Relaxed structures: P6/mmm SrPd5(10-10) on I-42d AgGaSe2(110)

2 cells of SrPd5(10-10) on 1 of AgGaSe2(110), with [1-21-3] along [1-11]; the film is strained by +1.7% and −3.7% in the plane and +1.6% along its normal. The learned potential PET-MAD placed the film on the substrate, for up to three pairs of terminations. DFT then relaxed up to 6 Å on each side of the interface, with the rest of the substrate held and the rest of the film rigid, and the same atoms of each slab alone.

The interface (11 Ag, 11 Ga, 30 Pd, 22 Se and 6 Sr atoms), relaxed in r2SCAN+rVV10:
80
Lattice="6.9204 0 0 -1.7505 6.6954 0 0 0 50.4" pbc="T T F"
Se 2.889 6.029 7.417
Se 0 2.494 8.079
Ga 6.448 0.194 8.535
Ag 2.323 3.78 8.524
Ag 2.001 6.541 9.834
Se -0.65 5.835 9.983
Ga 6.018 3.424 10.092
Se 3.772 2.532 10.281
Se 0.272 2.64 12.077
Ag 6.903 0.014 12.222
Ga 2.578 3.335 12.212
Se 2.694 5.754 12.304
Se 3.589 2.408 14.192
Ga 3.46 0 14.322
Ag -0.875 3.348 14.322
Se -0.587 5.961 14.452
Se 2.873 5.961 16.307
Ga 0 0 16.437
Ag 2.585 3.348 16.437
Se 0.129 2.408 16.567
Se -0.746 5.755 18.422
Ag 3.46 0 18.552
Ga -0.875 3.348 18.552
Se 3.748 2.614 18.682
Se 0.288 2.614 20.537
Ag 0 0 20.667
Ga 2.585 3.348 20.667
Se 2.714 5.755 20.797
Se 3.589 2.408 22.651
Ga 3.46 0 22.782
Ag -0.875 3.348 22.782
Se -0.587 5.961 22.912
Se 2.872 5.927 24.759
Ag 2.523 3.274 24.898
Ga 5.162 6.694 24.907
Se 0.071 2.4 25.014
Ag 3.408 0.583 26.635
Se -0.59 5.807 26.816
Ga 6.018 3.404 26.997
Se 3.68 3.043 27.324
Se 0.457 2.483 28.799
Se 2.632 6.203 29.005
Ag -0.829 6.161 29.416
Ga 3.725 2.986 29.803
Pd 1.436 4.368 30.044
Pd 5.668 1.26 30.098
Pd 3.246 0.363 31.013
Pd 5.918 3.724 31.06
Pd 3.784 5.331 31.06
Pd 1.116 1.999 31.285
Pd -0.794 6.17 32.082
Pd 3.553 2.815 32.165
Sr 5.735 1.149 33.493
Sr 1.377 4.516 33.478
Pd 4.843 4.529 33.546
Pd 2.292 1.086 33.561
Pd 3.55 2.82 35.084
Pd -0.784 6.163 35.136
Pd 3.348 0.303 35.901
Pd 1.181 1.976 35.905
Pd 5.933 3.651 35.901
Pd 3.766 5.324 35.905
Pd 5.724 1.141 36.693
Pd 1.388 4.489 36.693
Pd 0.098 2.813 38.253
Sr 3.559 2.82 38.251
Sr -0.776 6.168 38.251
Pd 2.683 6.161 38.253
Pd 5.725 1.141 39.793
Pd 1.389 4.489 39.793
Pd 3.349 0.304 40.621
Pd 1.181 1.979 40.625
Pd 5.934 3.652 40.621
Pd 3.766 5.326 40.625
Pd 3.557 2.816 41.427
Pd -0.778 6.164 41.427
Sr 5.725 1.143 42.808
Sr 1.39 4.49 42.808
Pd 2.269 1.141 43.002
Pd 4.854 4.489 43.002

The strained slab of P6/mmm SrPd5(10-10) alone (30 Pd and 6 Sr atoms), relaxed in r2SCAN+rVV10:
36
Lattice="6.9204 0 0 -1.7505 6.6954 0 0 0 25.6" pbc="T T F"
Pd 5.824 1.052 6.596
Pd 1.273 4.567 6.59
Pd 3.412 0.344 7.315
Pd 1.201 2.056 7.312
Pd 5.9 3.565 7.314
Pd 3.684 5.272 7.312
Pd -0.788 6.158 7.629
Pd 3.551 2.807 8.12
Pd 2.194 1.058 9.594
Sr 5.764 1.104 9.593
Sr 1.336 4.523 9.591
Pd 4.9 4.564 9.594
Pd 3.546 2.812 11.079
Pd -0.789 6.159 11.257
Pd 3.337 0.301 11.942
Pd 1.17 1.973 11.945
Pd 5.922 3.648 11.942
Pd 3.755 5.321 11.945
Pd 5.713 1.139 12.733
Pd 1.378 4.486 12.733
Pd 0.088 2.81 14.294
Sr 3.549 2.817 14.292
Sr -0.786 6.165 14.292
Pd 2.673 6.158 14.294
Pd 5.715 1.138 15.833
Pd 1.379 4.486 15.833
Pd 3.339 0.301 16.662
Pd 1.171 1.976 16.665
Pd 5.924 3.649 16.662
Pd 3.756 5.324 16.665
Pd 3.547 2.813 17.467
Pd -0.788 6.161 17.467
Sr 5.715 1.14 18.849
Sr 1.38 4.487 18.849
Pd 2.259 1.138 19.043
Pd 4.844 4.486 19.043

The interface (11 Ag, 11 Ga, 30 Pd, 22 Se and 6 Sr atoms), relaxed in r2SCAN+rVV10:
80
Lattice="6.9204 0 0 -1.7505 6.6954 0 0 0 50.4" pbc="T T F"
Se 2.889 6.029 7.179
Se 0 2.494 7.841
Ga 6.448 0.194 8.297
Ag 2.323 3.78 8.286
Ag 2.001 6.541 9.596
Se -0.65 5.835 9.745
Ga 6.018 3.424 9.854
Se 3.772 2.532 10.043
Se 0.272 2.64 11.839
Ag 6.903 0.014 11.984
Ga 2.578 3.335 11.974
Se 2.694 5.754 12.066
Se 3.589 2.408 13.954
Ga 3.46 0 14.084
Ag -0.875 3.348 14.084
Se -0.587 5.961 14.214
Se 2.873 5.961 16.069
Ga 0 0 16.199
Ag 2.585 3.348 16.199
Se 0.129 2.408 16.329
Se -0.746 5.755 18.184
Ag 3.46 0 18.314
Ga -0.875 3.348 18.314
Se 3.748 2.614 18.444
Se 0.288 2.614 20.299
Ag 0 0 20.429
Ga 2.585 3.348 20.429
Se 2.714 5.755 20.559
Se 3.589 2.408 22.413
Ga 3.46 0 22.543
Ag -0.875 3.348 22.543
Se -0.587 5.961 22.673
Se 2.909 5.897 24.465
Ga 0.007 0.005 24.674
Ag 2.563 3.283 24.679
Se 0.09 2.411 24.786
Ag 3.399 0.066 26.542
Ga 5.943 3.35 26.73
Se -0.783 5.779 26.691
Se 3.664 2.635 26.968
Se 0.152 2.8 28.801
Se 2.647 5.954 28.869
Ag 0.131 0.046 29.083
Ga 2.769 3.443 29.12
Pd 1.639 1.832 30.683
Pd 3.992 4.897 30.749
Sr 4.897 1.679 30.879
Sr 0.559 5.04 30.946
Pd 0.177 0.058 32.146
Pd 2.773 3.368 32.573
Pd 2.543 0.78 33.074
Pd 0.365 2.474 33.138
Pd 5.22 4.262 33.081
Pd 3.054 5.931 33.172
Pd 4.838 1.786 33.941
Pd 0.713 4.969 33.983
Sr 0.188 0.037 35.444
Pd 3.638 0.048 35.505
Pd -0.699 3.379 35.501
Sr 2.777 3.379 35.584
Pd 4.933 1.71 37.074
Pd 0.597 5.058 37.074
Pd 2.557 0.872 37.866
Pd 0.389 2.547 37.863
Pd 5.142 4.22 37.866
Pd 2.974 5.894 37.863
Pd 0.179 0.037 38.636
Pd 2.764 3.385 38.636
Pd 1.475 1.707 40.205
Sr 4.93 1.709 40.225
Sr 0.594 5.057 40.225
Pd 4.06 5.055 40.205
Pd 0.182 0.034 41.886
Pd 2.768 3.381 41.886
Pd 2.579 0.855 42.524
Pd 0.368 2.562 42.522
Pd 5.164 4.203 42.524
Pd 2.953 5.909 42.522
Pd 4.933 1.708 43.24
Pd 0.598 5.056 43.24

The strained slab of P6/mmm SrPd5(10-10) alone (30 Pd and 6 Sr atoms), relaxed in r2SCAN+rVV10:
36
Lattice="6.9204 0 0 -1.7505 6.6954 0 0 0 25.6" pbc="T T F"
Pd 1.475 1.712 6.561
Pd 4.06 5.06 6.561
Sr 4.931 1.711 6.754
Sr 0.595 5.059 6.754
Pd 0.18 0.039 8.135
Pd 2.765 3.387 8.135
Pd 2.558 0.872 8.938
Pd 0.389 2.547 8.941
Pd 5.143 4.22 8.938
Pd 2.974 5.895 8.941
Pd 4.933 1.711 9.771
Pd 0.597 5.058 9.771
Sr 0.179 0.037 11.309
Pd 3.64 0.036 11.311
Pd -0.695 3.384 11.311
Sr 2.764 3.385 11.309
Pd 4.931 1.712 12.873
Pd 0.595 5.059 12.873
Pd 2.555 0.874 13.665
Pd 0.387 2.548 13.662
Pd 5.14 4.221 13.665
Pd 2.972 5.896 13.662
Pd 0.177 0.039 14.435
Pd 2.762 3.387 14.435
Pd 1.473 1.709 16.004
Sr 4.928 1.711 16.024
Sr 0.593 5.058 16.024
Pd 4.058 5.057 16.004
Pd 0.181 0.035 17.685
Pd 2.766 3.383 17.685
Pd 2.577 0.857 18.324
Pd 0.367 2.563 18.322
Pd 5.162 4.205 18.324
Pd 2.952 5.911 18.322
Pd 4.931 1.71 19.04
Pd 0.596 5.058 19.04
